Relaxed structures: Fm-3m KCl(100) on I4/mmm Cs2HgO2(001)

5 cells of KCl(100) on 5 of Cs2HgO2(001), with [03-1] along [2-10]; the film is strained by −1.2% and −1.2% in the plane and +0.5% along its normal. The learned potential PET-MAD placed the film on the substrate, for up to three pairs of terminations. DFT then relaxed up to 6 Å on each side of the interface, with the rest of the substrate held and the rest of the film rigid, and the same atoms of each slab alone.

The interface (30 Cl, 30 Cs, 15 Hg, 30 K and 30 O atoms), relaxed in r2SCAN+rVV10:
135
Lattice="4.3577 8.7154 0 -8.7154 4.3577 0 0 0 51.84" pbc="T T F"
Cs -2.174 2.185 6.69
Cs -6.531 6.543 6.69
Cs -2.174 6.543 6.69
Cs 2.184 6.543 6.69
Cs -2.174 10.9 6.69
O -8.707 4.367 7.248
O -4.349 4.367 7.248
O 0.009 4.367 7.248
O -4.349 8.725 7.248
O 0.009 8.724 7.248
Hg -8.711 4.362 9.213
Hg -4.354 4.362 9.213
Hg 0.004 4.362 9.213
Hg -4.354 8.72 9.213
Hg 0.004 8.72 9.213
O 0 0 11.181
O -4.358 4.358 11.181
O 0 4.358 11.181
O -4.358 8.715 11.181
O 0 8.715 11.181
Cs -2.179 2.179 11.594
Cs -6.537 6.536 11.594
Cs -2.179 6.537 11.594
Cs 2.179 6.537 11.594
Cs -2.179 10.894 11.594
Cs 0 0 14.09
Cs -4.358 4.358 14.09
Cs 0 4.358 14.09
Cs -4.358 8.715 14.09
Cs 0 8.715 14.09
O -2.179 2.179 14.504
O -6.537 6.536 14.504
O -2.179 6.537 14.504
O 2.179 6.537 14.504
O -2.179 10.894 14.504
Hg -2.179 2.179 16.487
Hg -6.537 6.536 16.487
Hg -2.179 6.537 16.487
Hg 2.179 6.537 16.487
Hg -2.179 10.894 16.487
O -2.179 2.179 18.471
O -6.537 6.536 18.471
O -2.179 6.537 18.471
O 2.179 6.537 18.471
O -2.179 10.894 18.471
Cs 0 0 18.884
Cs -4.358 4.358 18.884
Cs 0 4.358 18.884
Cs -4.358 8.715 18.884
Cs 0 8.715 18.884
Cs -2.179 2.179 21.38
Cs -6.537 6.536 21.38
Cs -2.179 6.537 21.38
Cs 2.179 6.537 21.38
Cs -2.179 10.894 21.38
O -4.362 4.366 21.747
O -4.351 8.708 21.75
O 0.009 8.721 21.748
O 4.351 8.71 21.749
O 0 4.358 22.038
Hg -0.004 0.004 23.716
Hg -4.358 4.359 23.714
Hg -4.366 8.716 23.717
Hg -0.004 8.712 23.715
Hg -0.007 4.359 24.001
O -0.008 0.018 25.674
O -4.35 4.359 25.672
O -4.385 8.718 25.675
O -0.01 8.698 25.673
O -0.013 4.36 25.986
Cs -2.188 10.897 26.104
Cs -2.19 2.109 26.187
Cs -6.476 6.538 26.189
Cs -2.254 6.54 26.191
Cs 2.171 6.602 26.192
K -0.042 4.364 28.651
Cl -0.484 1.341 29.412
Cl -3.073 4.803 29.407
Cl 0.386 7.391 29.405
Cl -5.738 8.29 29.41
K -6.126 5.218 29.605
K 3.457 7.007 29.607
K -2.69 7.873 29.596
K 0.802 10.443 29.594
Cl -2.228 10.904 29.594
K -0.474 1.363 32.589
Cl -0.051 4.366 32.609
K -3.055 4.786 32.585
Cl -6.126 5.231 32.634
Cl 3.44 7.007 32.635
K 0.368 7.369 32.584
Cl -2.694 7.857 32.63
K -5.764 8.302 32.588
Cl 0.813 10.439 32.629
K -2.231 10.901 32.691
Cl -0.489 1.315 35.745
K -0.053 4.365 35.745
Cl -3.103 4.801 35.745
K -6.154 5.237 35.745
K 3.433 6.98 35.745
Cl 0.383 7.416 35.745
K -2.668 7.851 35.745
Cl -5.718 8.287 35.745
K 0.818 10.466 35.745
Cl -2.232 10.902 35.745
K -0.489 1.315 38.882
Cl -0.053 4.365 38.882
K -3.103 4.801 38.882
Cl -6.154 5.237 38.882
Cl 3.433 6.98 38.882
K 0.383 7.416 38.882
Cl -2.668 7.851 38.882
K -5.718 8.287 38.882
Cl 0.818 10.466 38.882
K -2.232 10.902 38.882
Cl -0.481 1.319 42.015
K -0.043 4.37 42.013
Cl -3.096 4.805 42.015
K -6.144 5.242 42.013
K 3.443 6.985 42.013
Cl 0.39 7.419 42.015
K -2.657 7.856 42.013
Cl -5.711 8.291 42.015
K 0.829 10.471 42.013
Cl -2.224 10.906 42.015
K -0.485 1.317 45.116
Cl -0.049 4.367 45.142
K -3.099 4.803 45.116
Cl -6.15 5.239 45.142
Cl 3.437 6.982 45.142
K 0.387 7.418 45.116
Cl -2.664 7.854 45.142
K -5.714 8.289 45.116
Cl 0.822 10.468 45.142
K -2.228 10.904 45.116

The strained slab of Fm-3m KCl(100) alone (30 Cl and 30 K atoms), relaxed in r2SCAN+rVV10:
60
Lattice="4.3577 8.7154 0 -8.7154 4.3577 0 0 0 28.8" pbc="T T F"
Cl -0.488 1.316 6.575
K -0.053 4.37 6.588
Cl -3.103 4.803 6.572
K -6.151 5.238 6.607
K 3.436 6.983 6.606
Cl 0.383 7.418 6.572
K -2.668 7.855 6.605
Cl -5.718 8.289 6.574
K 0.819 10.469 6.606
Cl -2.23 10.903 6.58
K -0.486 1.318 9.696
Cl -0.055 4.364 9.697
K -3.101 4.797 9.695
Cl -6.154 5.236 9.704
Cl 3.43 6.981 9.703
K 0.38 7.41 9.694
Cl -2.673 7.849 9.704
K -5.723 8.289 9.695
Cl 0.816 10.463 9.703
K -2.233 10.901 9.703
Cl -0.495 1.313 12.831
K -0.06 4.363 12.831
Cl -3.11 4.799 12.831
K -6.16 5.235 12.831
K 3.426 6.978 12.831
Cl 0.376 7.414 12.831
K -2.674 7.849 12.831
Cl -5.725 8.285 12.831
K 0.812 10.464 12.831
Cl -2.239 10.9 12.831
K -0.495 1.313 15.968
Cl -0.06 4.363 15.968
K -3.11 4.799 15.968
Cl -6.16 5.235 15.968
Cl 3.426 6.978 15.968
K 0.376 7.414 15.968
Cl -2.674 7.849 15.968
K -5.725 8.285 15.968
Cl 0.812 10.464 15.968
K -2.239 10.9 15.968
Cl -0.488 1.317 19.101
K -0.049 4.368 19.099
Cl -3.103 4.803 19.101
K -6.15 5.24 19.099
K 3.437 6.983 19.099
Cl 0.384 7.417 19.101
K -2.664 7.854 19.099
Cl -5.717 8.289 19.101
K 0.822 10.469 19.099
Cl -2.231 10.904 19.101
K -0.491 1.315 22.202
Cl -0.056 4.365 22.228
K -3.106 4.801 22.202
Cl -6.157 5.237 22.228
Cl 3.43 6.98 22.228
K 0.38 7.416 22.202
Cl -2.671 7.851 22.228
K -5.72 8.287 22.202
Cl 0.816 10.466 22.228
K -2.234 10.902 22.202
